Relaxed structures from a DFT study of a Si dangling bond (backed by three N) near the interface of SiO2 on Si3N4 (model 2)

They can include metastable forms and reference structures, such as a clean host or a free molecule. Learned potentials proposed many of the starting structures, and made any amorphous part.

A periodic cell (H16N81O72Si94, charge +1), relaxed in HSE06:
263
Lattice="11.3 0 0 0 11.3 0 -0.2279 0.9257 25.4412" pbc="T T T"
Si 1.533 0.663 0.135
O 9.863 2.144 0.092
O 3.126 3.406 0.135
O 10.494 9.271 0.113
H 6.36 5.021 0.287
N 7.25 5.19 0.736
H 2.435 9.177 0.684
O 10.682 6.542 0.82
Si 8.736 1.267 0.869
N 2.098 5.826 0.869
H 7.595 9.006 0.885
O 2.928 0.941 0.977
H 2.639 6.637 1.147
N 0.338 0.171 1.236
N 6.967 8.297 1.221
N 7.323 2.357 1.324
Si 0.237 9.716 1.281
Si 3.078 2.481 1.46
N 9.613 4.216 1.549
N 1.836 9.113 1.497
Si 7.302 6.639 1.639
Si 7.927 4 1.766
N 1.589 3.009 2.227
Si 1.734 4.827 2.213
Si 10.199 5.744 2.163
N 9.213 0.859 2.488
Si 6.102 2.184 2.495
N 4.5 2.749 2.482
N 5.849 6.663 2.504
Si 5.864 8.352 2.542
N 8.719 6.478 2.727
Si 10.81 0.204 2.756
N 10.802 9.788 2.815
N 4.312 8.917 2.933
N 0.368 5.55 3.041
Si 2.672 9.312 3.01
H 5.354 6.031 3.099
H 10.144 9.147 3.224
H 2.488 0.362 3.352
N 7.459 4.231 3.47
N 2.761 4.891 3.585
N 2.819 10.851 3.837
Si 1.1 2.461 3.896
Si 8.483 1.224 3.999
N 6.787 1.731 3.969
Si 3.772 3.54 3.981
N 0.269 0.953 4.103
N 6.461 8.935 4.098
Si 8.148 5.675 4.159
N 1.95 8.267 4.174
H 0.997 8.585 4.333
Si 1.203 5.082 4.495
N 2.659 2.41 4.606
Si 4.803 8.797 4.613
Si 6.738 3.35 4.789
N 0.331 3.638 4.901
N 9.144 2.452 5.053
N 5.065 3.756 5.079
N 9.546 5.453 5.186
N 7.003 6.424 5.198
N 4.245 7.21 5.19
N 8.834 11.271 5.175
Si 7.306 8.128 5.326
Si 2.583 7.421 5.501
N 8.988 8.239 5.515
Si 3.337 11.138 5.469
Si 10.06 3.841 5.626
Si 0.406 0.273 5.777
N 1.757 5.911 5.809
N 4.247 9.783 5.866
N 11.188 9.908 5.916
Si 9.447 9.845 5.95
Si 5.532 6.707 6.146
N 4.265 1.111 6.221
N 1.959 0.507 6.34
Si 9.191 1.264 6.302
Si 2.832 2.028 6.265
N 7.37 3.817 6.306
Si 9.549 6.782 6.374
N 6.243 8.226 6.699
Si 4.856 3.861 6.846
N 10.756 1.176 6.904
N 11.005 7.206 7.137
N 2.05 8.034 7.053
Si 0.502 8.802 7.133
N 3.186 3.482 7.16
Si 5.326 9.58 7.234
N 5.461 5.464 7.306
Si 1.258 6.459 7.329
N 10.155 3.811 7.422
Si 7.198 5.186 7.41
N 8.793 10.054 7.514
N 6.139 11.066 7.488
Si 5.03 1.065 7.736
N 8.196 1.448 7.655
N 8.575 6.178 7.653
N 5.632 2.652 7.832
Si 7.302 2.858 7.776
Si 10.831 2.375 8.14
Si 7.69 11.166 8.141
H 9.206 9.461 8.223
N 1.131 2.643 8.617
Si 2.358 3.801 8.618
Si 9.279 4.846 8.587
N 0.078 9.502 8.6
H -0.067 10.501 8.595
N 1.817 5.484 8.665
N 4.642 9.361 8.745
N 7.706 4.157 8.781
H 4.177 8.468 8.959
N 4.273 0.799 9.29
H 7.717 10.998 9.563
N 10.371 1.913 9.82
N 10.1 5.254 10.02
Si 4.51 10.523 9.968
N 3.221 3.424 10.128
Si 2.213 6.407 10.062
N 3.702 7.273 10.05
Si 0.732 2.163 10.238
Si 0.024 8.819 10.162
H 4.572 6.829 10.309
N 1.367 7.837 10.407
Si 3.576 1.77 10.525
N 9.763 8.117 10.603
H 7.075 8.419 10.591
N 1.955 1.147 10.79
N 3.087 10.072 10.926
Si 9.645 6.514 11.077
Si 2.9 8.402 11.106
N 0.236 10.182 11.138
N 7.86 1.572 11.232
N 0.724 3.528 11.237
N 5.768 10.719 11.156
Si 9.516 1.99 11.377
H 7.258 2.369 11.406
Si 8.276 8.664 11.386
N 8.611 10.338 11.432
Si 2.304 3.98 11.515
Si 10.715 4.51 11.515
Si 1.722 10.96 11.549
N 2.263 5.626 11.585
O 8.068 6.321 11.61
Si 7.299 11.355 11.747
Si 10.154 10.636 12.009
N 4.422 1.613 12.101
N 9.535 3.503 12.187
N 10.734 6.039 12.346
N 10.464 0.983 12.404
O 4.654 5.373 12.41
Si 5.113 11.374 12.596
N 3.258 7.874 12.686
Si 3.279 6.194 12.837
O 7.059 3.944 12.939
O 2.689 3.39 12.955
N 8.181 8.256 13.099
Si 7.82 6.584 13.262
N 1.569 11.212 13.288
Si 5.75 4.763 13.425
H 3.606 8.521 13.375
N 6.645 11.406 13.385
Si 3.935 2.546 13.495
Si 8.59 3.904 13.542
O 4.078 10.518 13.47
N 10.313 10.149 13.646
Si -0.04 11.575 13.809
O 6.385 6.188 13.938
N 8.887 5.505 14.117
Si 10.421 6.288 14.063
O 4.962 3.583 14.227
Si 9.191 9.057 14.266
Si 2.912 11.282 14.309
O 2.901 5.772 14.353
O 3.464 1.486 14.608
O 8.778 2.814 14.73
O 10.101 7.762 14.721
O 0.336 5.708 14.947
Si 6.943 11.01 15.04
O 8.185 9.936 15.234
O 0.074 0.893 15.266
Si 1.833 5.571 15.548
O 5.625 10.328 15.707
O 2.901 10.545 15.736
O 7.168 1.1 15.877
Si 8.296 2.221 16.169
O 1.894 4.077 16.168
Si 4.268 10.153 16.552
O 2.198 6.67 16.676
Si 10.983 0.879 16.841
O 9.446 1.358 16.934
O 4.061 8.607 16.934
O 7.835 3.519 17.055
O 3.065 2.056 17.346
Si 1.804 3.049 17.407
O 9.016 5.971 17.417
O 0.503 2.104 17.471
O 10.673 8.094 17.541
O 0.061 10.717 17.477
Si 2.971 7.677 17.679
Si 7.905 4.884 17.944
O 4.343 11.083 17.866
O 6.414 5.555 18.064
Si 0.255 9.277 18.241
Si 10.107 6.779 18.317
O 1.804 8.684 18.312
Si 3.779 1.154 18.466
O 3.953 6.775 18.654
O 1.792 3.88 18.785
O 0.09 5.883 18.768
O 4.981 2.058 19.057
Si 5.266 5.944 19.168
O 8.484 4.554 19.417
O 2.736 0.825 19.682
Si 0.838 4.787 19.706
O 9.402 7.313 19.684
O 10.873 9.479 19.725
O 4.707 4.568 19.823
O 8.785 2.114 20.113
Si 4.965 3.068 20.317
O 10.931 3.871 20.332
Si 9.329 3.642 20.433
O 6.023 6.734 20.378
Si 9.884 8.534 20.624
O 1.884 5.44 20.763
O 6.451 11.757 20.79
Si 7.489 1.689 20.989
O 6.436 2.947 21.006
Si 2.958 1.155 21.252
O 3.752 2.592 21.317
O 8.543 9.201 21.257
O 8.901 4.012 21.944
O 10.787 7.979 21.852
O 3.987 11.352 21.872
Si 5.919 6.51 21.984
O 1.542 1.114 22.052
Si 2.673 6.046 22.057
Si 5.574 11.327 22.121
O 4.294 6.265 22.204
O 2.112 7.555 22.17
O 8.175 1.325 22.425
O 6.114 9.865 22.414
Si 7.532 9.112 22.534
O 6.632 5.208 22.605
O 1.129 9.931 22.572
O 6.889 7.626 22.708
Si 0.825 8.361 22.666
Si 0.808 11.407 23.108
Si 7.922 4.434 23.154
O 2.165 5.067 23.248
O 5.881 0.949 23.45
O 10.497 11.552 23.375
Si 7.341 1.581 23.784
O 8.394 9.819 23.751
O 7.263 3.175 23.959
O 8.894 5.188 24.211
O 0.595 7.989 24.211
Si 9.367 10.956 24.423
O 1.065 2.85 24.57
Si 1.584 4.396 24.578
O 1.517 11.626 24.567
N 0.168 5.269 25.075
N 8.248 12.202 25.112
Si 9.882 4.671 25.402
Si 0.439 6.953 25.402

A periodic cell (H16N81O72Si94, net moment 1 μB), relaxed in HSE06:
263
Lattice="11.3 0 0 0 11.3 0 -0.2279 0.9257 25.4412" pbc="T T T"
Si 1.518 0.662 0.145
O 9.86 2.135 0.1
O 3.105 3.391 0.132
O 10.492 9.265 0.115
H 6.299 5.014 0.379
H 2.434 9.174 0.684
N 7.225 5.166 0.758
O 10.67 6.542 0.827
Si 8.714 1.283 0.898
N 2.084 5.814 0.868
H 7.609 8.986 0.919
O 2.912 0.934 0.973
N 0.331 0.156 1.244
H 2.611 6.628 1.162
N 6.968 8.276 1.226
N 7.345 2.338 1.347
Si 0.234 9.707 1.29
Si 3.092 2.473 1.473
N 1.836 9.101 1.498
N 9.579 4.223 1.556
Si 7.303 6.614 1.662
Si 7.879 3.947 1.793
N 1.571 2.994 2.22
Si 1.719 4.805 2.211
Si 10.181 5.735 2.17
Si 6.003 1.773 2.395
N 9.217 0.836 2.504
N 4.484 2.735 2.484
N 5.851 6.655 2.529
Si 5.867 8.342 2.546
N 8.725 6.5 2.748
Si 10.804 0.189 2.77
N 10.805 9.769 2.826
N 4.312 8.906 2.931
N 0.358 5.539 3.041
Si 2.675 9.312 3.008
H 5.343 6.013 3.102
H 10.133 9.13 3.218
H 2.72 0.372 3.264
N 7.484 4.251 3.488
N 2.749 4.878 3.579
N 2.813 10.851 3.831
Si 1.103 2.445 3.89
Si 3.784 3.518 3.936
Si 8.458 1.228 4.001
N 6.793 1.735 3.97
N 0.269 0.94 4.113
N 6.46 8.922 4.109
Si 8.161 5.666 4.169
N 1.952 8.286 4.187
H 0.996 8.601 4.34
Si 1.207 5.072 4.488
N 2.66 2.4 4.596
Si 4.8 8.797 4.61
Si 6.706 3.332 4.722
N 0.342 3.629 4.906
N 9.176 2.44 5.054
N 5.047 3.756 5.064
N 9.563 5.455 5.198
N 7.017 6.415 5.231
N 4.243 7.21 5.193
N 8.841 11.264 5.185
Si 7.307 8.123 5.34
Si 2.582 7.42 5.5
N 8.99 8.238 5.529
Si 3.335 11.136 5.463
Si 10.069 3.834 5.616
Si 0.411 0.269 5.776
N 1.75 5.914 5.804
N 4.242 9.78 5.868
N 11.191 9.902 5.926
Si 9.449 9.844 5.957
Si 5.527 6.704 6.149
N 4.266 1.105 6.214
Si 2.834 2.028 6.246
N 1.963 0.502 6.346
Si 9.202 1.263 6.294
N 7.348 3.798 6.268
Si 9.558 6.779 6.376
N 6.239 8.224 6.712
Si 4.861 3.856 6.82
N 10.76 1.157 6.922
N 2.054 8.028 7.06
Si 0.508 8.801 7.137
N 3.186 3.474 7.158
N 11.007 7.208 7.152
Si 5.32 9.578 7.232
N 5.458 5.457 7.301
Si 1.257 6.457 7.323
N 10.161 3.804 7.421
Si 7.205 5.179 7.351
N 8.788 10.04 7.526
N 6.131 11.061 7.503
N 8.198 1.443 7.647
N 8.578 6.173 7.65
Si 5.026 1.066 7.726
Si 7.295 2.853 7.738
N 5.625 2.648 7.827
Si 10.829 2.369 8.135
Si 7.69 11.168 8.135
H 9.114 9.38 8.218
N 1.126 2.646 8.627
Si 2.36 3.796 8.608
Si 9.268 4.835 8.572
N 0.102 9.512 8.606
H 11.169 10.493 8.575
N 7.7 4.147 8.748
N 1.815 5.48 8.665
N 4.624 9.36 8.742
H 4.149 8.473 8.946
N 4.263 0.799 9.289
H 7.71 11.011 9.56
N 10.368 1.908 9.828
N 10.086 5.244 10.018
Si 4.499 10.523 9.96
N 3.214 3.422 10.132
Si 2.205 6.404 10.057
N 3.692 7.272 10.054
Si 0.727 2.165 10.238
Si 0.02 8.823 10.156
H 4.569 6.832 10.293
N 1.358 7.833 10.412
Si 3.568 1.768 10.52
N 9.756 8.115 10.6
H 7.067 8.417 10.594
N 1.947 1.147 10.799
N 3.08 10.07 10.931
Si 9.637 6.509 11.065
Si 2.891 8.4 11.106
N 0.228 10.177 11.149
N 7.856 1.568 11.239
N 0.716 3.523 11.249
N 5.758 10.715 11.155
Si 9.511 1.985 11.375
H 7.25 2.366 11.384
Si 8.271 8.66 11.384
N 8.603 10.333 11.439
Si 2.296 3.978 11.513
Si 10.704 4.506 11.508
Si 1.714 10.958 11.548
N 2.255 5.624 11.585
O 8.059 6.319 11.608
Si 7.289 11.351 11.74
Si 10.146 10.632 12.014
N 4.414 1.61 12.103
N 9.528 3.499 12.189
N 10.722 6.036 12.341
N 10.45 0.979 12.415
O 4.647 5.374 12.414
Si 5.104 11.37 12.592
N 3.245 7.872 12.69
Si 3.268 6.192 12.835
O 7.05 3.943 12.939
O 2.686 3.393 12.957
N 8.175 8.251 13.1
Si 7.814 6.58 13.258
N 1.561 11.211 13.292
Si 5.742 4.761 13.426
H 3.599 8.52 13.374
N 6.636 11.399 13.384
Si 3.93 2.544 13.493
Si 8.582 3.9 13.538
O 4.071 10.517 13.475
N 10.306 10.144 13.654
Si -0.048 11.572 13.811
O 6.38 6.186 13.94
N 8.88 5.5 14.116
Si 10.412 6.284 14.055
O 4.956 3.581 14.229
Si 9.184 9.051 14.266
Si 2.904 11.283 14.308
O 2.893 5.771 14.354
O 3.457 1.486 14.61
O 8.765 2.813 14.732
O 10.093 7.756 14.722
O 0.327 5.703 14.943
Si 6.933 11.004 15.035
O 8.175 9.93 15.236
O 0.066 0.891 15.27
Si 1.822 5.567 15.546
O 5.617 10.323 15.711
O 2.891 10.546 15.736
O 7.157 1.094 15.876
Si 8.283 2.218 16.169
O 1.883 4.075 16.171
Si 4.258 10.152 16.552
O 2.185 6.668 16.675
Si 10.971 0.876 16.843
O 9.433 1.355 16.934
O 4.048 8.605 16.933
O 7.822 3.515 17.057
O 3.047 2.049 17.349
Si 1.79 3.047 17.411
O 9.004 5.968 17.419
O 0.487 2.103 17.473
O 10.662 8.089 17.542
O 0.049 10.714 17.479
Si 2.958 7.674 17.68
O 4.332 11.082 17.866
Si 7.894 4.88 17.95
O 6.404 5.552 18.071
Si 0.241 9.273 18.244
Si 10.095 6.775 18.321
O 1.792 8.681 18.312
Si 3.766 1.151 18.471
O 3.942 6.772 18.65
O 1.778 3.878 18.787
O 0.079 5.879 18.771
O 4.967 2.058 19.053
Si 5.253 5.941 19.176
O 8.479 4.55 19.417
O 2.726 0.817 19.685
Si 0.827 4.784 19.715
O 9.391 7.311 19.685
O 10.857 9.476 19.724
O 4.69 4.562 19.819
O 8.772 2.112 20.118
Si 4.952 3.064 20.319
O 10.919 3.867 20.333
Si 9.316 3.639 20.443
O 6.003 6.733 20.384
Si 9.873 8.529 20.633
O 1.875 5.438 20.765
O 6.437 11.76 20.792
Si 7.478 1.689 21.002
O 6.425 2.949 20.999
Si 2.946 1.145 21.259
O 3.739 2.585 21.314
O 8.533 9.192 21.262
O 10.784 7.971 21.849
O 8.887 4.012 21.947
O 3.98 11.347 21.872
Si 5.905 6.506 21.995
O 1.53 1.101 22.051
Si 2.656 6.037 22.075
Si 5.568 11.326 22.129
O 4.28 6.255 22.209
O 2.102 7.55 22.175
O 8.162 1.322 22.431
O 6.106 9.861 22.407
Si 7.524 9.11 22.547
O 6.626 5.205 22.595
O 1.119 9.924 22.576
O 6.875 7.625 22.712
Si 0.814 8.354 22.679
Si 0.794 11.4 23.119
Si 7.911 4.432 23.168
O 2.138 5.056 23.251
O 10.484 11.541 23.372
O 5.875 0.943 23.453
Si 7.336 1.576 23.804
O 8.387 9.818 23.755
O 7.241 3.171 23.946
O 8.885 5.185 24.214
O 0.578 7.977 24.215
Si 9.356 10.96 24.44
O 1.042 2.838 24.564
Si 1.56 4.384 24.593
O 1.505 11.623 24.57
N 0.146 5.261 25.081
N 8.249 12.202 25.117
Si 9.856 4.664 25.427
Si 0.421 6.942 25.414

A periodic cell (H16N81O72Si94, charge -1), relaxed in HSE06:
263
Lattice="11.3 0 0 0 11.3 0 -0.2279 0.9257 25.4412" pbc="T T T"
Si 10.08 3.737 0.002
Si 1.512 0.674 0.15
O 9.883 2.132 0.103
O 3.087 3.395 0.125
O 10.505 9.265 0.11
H 6.278 5.02 0.425
H 2.446 9.181 0.689
N 7.22 5.168 0.765
O 10.669 6.555 0.833
Si 8.715 1.302 0.92
N 2.079 5.818 0.877
H 7.624 8.996 0.946
O 2.9 0.949 0.962
N 0.332 0.151 1.246
H 2.58 6.641 1.192
N 6.981 8.278 1.233
N 7.383 2.334 1.347
Si 0.243 9.706 1.294
Si 3.107 2.483 1.482
N 1.844 9.096 1.499
N 9.572 4.24 1.558
Si 7.308 6.611 1.672
Si 7.861 3.919 1.794
N 1.552 2.996 2.213
Si 1.712 4.799 2.217
Si 10.175 5.741 2.176
Si 5.964 1.478 2.327
N 9.233 0.825 2.515
N 4.465 2.748 2.485
N 5.86 6.667 2.542
Si 5.876 8.356 2.547
Si 10.809 0.184 2.778
N 8.728 6.513 2.763
N 10.819 9.758 2.832
N 4.31 8.889 2.934
N 0.352 5.548 3.047
Si 2.684 9.326 3.009
H 5.327 6.014 3.078
H 3.032 0.34 3.185
H 10.13 9.126 3.205
N 7.48 4.261 3.485
N 2.738 4.882 3.586
N 2.835 10.873 3.81
Si 1.109 2.439 3.883
Si 3.792 3.509 3.905
Si 8.441 1.232 3.996
N 6.803 1.726 3.978
N 0.274 0.935 4.12
N 6.46 8.915 4.123
Si 8.157 5.658 4.17
N 1.954 8.325 4.207
H 0.993 8.627 4.346
Si 1.21 5.071 4.487
N 2.658 2.404 4.598
Si 4.798 8.797 4.607
Si 6.688 3.305 4.679
N 0.349 3.629 4.908
N 9.2 2.437 5.054
N 5.04 3.756 5.058
N 9.564 5.455 5.203
N 4.238 7.216 5.204
N 8.854 11.261 5.191
N 7.023 6.408 5.259
Si 7.307 8.119 5.352
Si 3.343 11.141 5.45
Si 2.578 7.429 5.504
N 8.99 8.238 5.539
Si 10.075 3.831 5.605
Si 0.417 0.27 5.774
N 1.741 5.927 5.803
N 4.246 9.783 5.871
N 11.194 9.901 5.934
Si 9.45 9.846 5.959
N 4.271 1.106 6.211
Si 2.838 2.03 6.234
N 7.337 3.79 6.246
Si 5.52 6.704 6.156
N 1.971 0.495 6.346
Si 9.214 1.264 6.283
Si 9.562 6.778 6.374
N 6.24 8.222 6.728
Si 4.869 3.854 6.802
N 10.767 1.148 6.934
N 2.055 8.03 7.073
Si 0.51 8.806 7.142
N 3.192 3.47 7.161
N 11.004 7.214 7.165
Si 5.319 9.579 7.229
Si 7.211 5.179 7.309
N 5.457 5.454 7.303
Si 1.253 6.462 7.322
N 10.169 3.806 7.421
N 8.787 10.033 7.534
N 6.128 11.059 7.522
N 8.206 1.443 7.64
N 8.582 6.173 7.65
Si 5.027 1.07 7.719
Si 7.295 2.853 7.713
N 5.626 2.647 7.828
Si 10.831 2.369 8.128
Si 7.697 11.174 8.13
H 9.053 9.329 8.208
N 1.124 2.652 8.635
Si 2.364 3.797 8.6
Si 9.262 4.83 8.559
N 0.117 9.524 8.614
H 11.123 10.488 8.563
N 7.699 4.144 8.729
N 1.813 5.48 8.667
N 4.611 9.363 8.739
H 4.122 8.483 8.931
N 4.257 0.803 9.29
H 7.716 11.026 9.559
N 10.368 1.907 9.834
N 10.078 5.24 10.018
Si 4.493 10.527 9.951
N 3.211 3.425 10.137
Si 2.2 6.405 10.055
N 3.685 7.274 10.058
Si 0.725 2.17 10.237
Si 0.02 8.828 10.153
H 4.571 6.841 10.274
N 1.353 7.834 10.42
Si 3.563 1.77 10.515
N 9.753 8.117 10.602
H 7.062 8.419 10.599
N 1.943 1.152 10.806
N 3.077 10.073 10.936
Si 9.633 6.508 11.057
Si 2.887 8.402 11.105
N 7.856 1.568 11.245
N 0.224 10.175 11.159
N 5.753 10.716 11.153
N 0.712 3.521 11.26
Si 9.511 1.986 11.372
H 7.246 2.368 11.358
Si 8.269 8.66 11.384
N 8.6 10.331 11.448
Si 2.292 3.979 11.512
Si 10.699 4.506 11.502
Si 1.71 10.96 11.547
N 2.25 5.625 11.587
O 8.055 6.32 11.61
Si 7.285 11.351 11.732
Si 10.142 10.632 12.02
N 4.411 1.612 12.105
N 9.525 3.499 12.19
N 10.716 6.037 12.339
N 10.44 0.978 12.425
O 4.645 5.379 12.417
Si 5.101 11.372 12.588
N 3.24 7.875 12.692
Si 3.263 6.194 12.832
O 7.047 3.945 12.941
O 2.686 3.4 12.96
N 8.172 8.251 13.103
Si 7.813 6.579 13.258
N 1.558 11.214 13.295
Si 5.739 4.763 13.427
H 3.596 8.522 13.375
N 6.632 11.398 13.382
Si 3.927 2.546 13.491
Si 8.58 3.9 13.536
O 4.07 10.52 13.478
N 10.306 10.143 13.662
Si -0.051 11.574 13.813
O 6.379 6.187 13.944
N 8.877 5.499 14.118
Si 10.41 6.283 14.05
O 4.954 3.582 14.232
Si 9.181 9.05 14.266
Si 2.901 11.288 14.306
O 2.892 5.774 14.355
O 3.454 1.491 14.612
O 8.761 2.815 14.734
O 10.09 7.754 14.723
O 0.324 5.704 14.941
Si 6.93 11.005 15.03
O 8.171 9.93 15.236
O 0.063 0.894 15.272
Si 1.82 5.569 15.544
O 5.616 10.324 15.712
O 2.889 10.55 15.736
O 7.154 1.095 15.875
Si 8.279 2.219 16.17
O 1.879 4.077 16.172
Si 4.255 10.155 16.55
O 2.183 6.67 16.674
Si 10.967 0.878 16.844
O 9.428 1.354 16.934
O 4.044 8.608 16.93
O 7.82 3.517 17.058
O 3.038 2.045 17.348
Si 1.786 3.048 17.413
O 9.003 5.971 17.419
O 0.48 2.108 17.474
O 10.662 8.089 17.541
O 0.046 10.716 17.479
Si 2.957 7.675 17.679
O 4.33 11.084 17.864
Si 7.895 4.882 17.954
O 6.405 5.555 18.074
Si 0.239 9.274 18.246
Si 10.097 6.774 18.323
O 1.79 8.683 18.31
Si 3.763 1.152 18.472
O 3.943 6.774 18.645
O 1.777 3.879 18.788
O 0.081 5.878 18.765
O 4.963 2.063 19.044
Si 5.252 5.942 19.181
O 8.485 4.551 19.416
O 2.726 0.816 19.685
Si 0.828 4.787 19.719
O 9.397 7.311 19.687
O 10.855 9.478 19.723
O 4.685 4.562 19.812
O 8.772 2.116 20.12
Si 4.953 3.064 20.316
O 10.92 3.87 20.332
O 5.998 6.737 20.387
Si 9.316 3.641 20.451
Si 9.877 8.528 20.64
O 1.878 5.447 20.759
O 6.435 11.769 20.788
Si 7.479 1.694 21.011
O 6.427 2.957 20.986
Si 2.947 1.142 21.264
O 3.74 2.583 21.307
O 8.534 9.186 21.262
O 10.794 7.972 21.847
O 8.886 4.018 21.947
O 3.987 11.345 21.866
O 1.53 1.097 22.045
Si 5.905 6.507 22.002
Si 2.652 6.035 22.085
Si 5.574 11.329 22.133
O 4.279 6.253 22.209
O 2.104 7.551 22.177
O 8.159 1.324 22.434
O 6.112 9.86 22.393
O 6.632 5.206 22.584
Si 7.528 9.112 22.556
O 1.128 9.925 22.576
O 6.874 7.628 22.713
Si 0.82 8.357 22.691
Si 0.795 11.401 23.127
Si 7.91 4.432 23.18
O 2.123 5.049 23.243
O 10.485 11.533 23.359
O 5.88 0.94 23.451
Si 7.34 1.574 23.821
O 8.394 9.82 23.753
O 7.228 3.17 23.928
O 8.885 5.183 24.217
O 0.578 7.978 24.22
Si 9.361 10.968 24.449
O 1.026 2.837 24.55
Si 1.546 4.382 24.598
O 1.504 11.63 24.569
N 0.137 5.27 25.074
N 8.269 12.207 25.114
Si 0.415 6.943 25.425
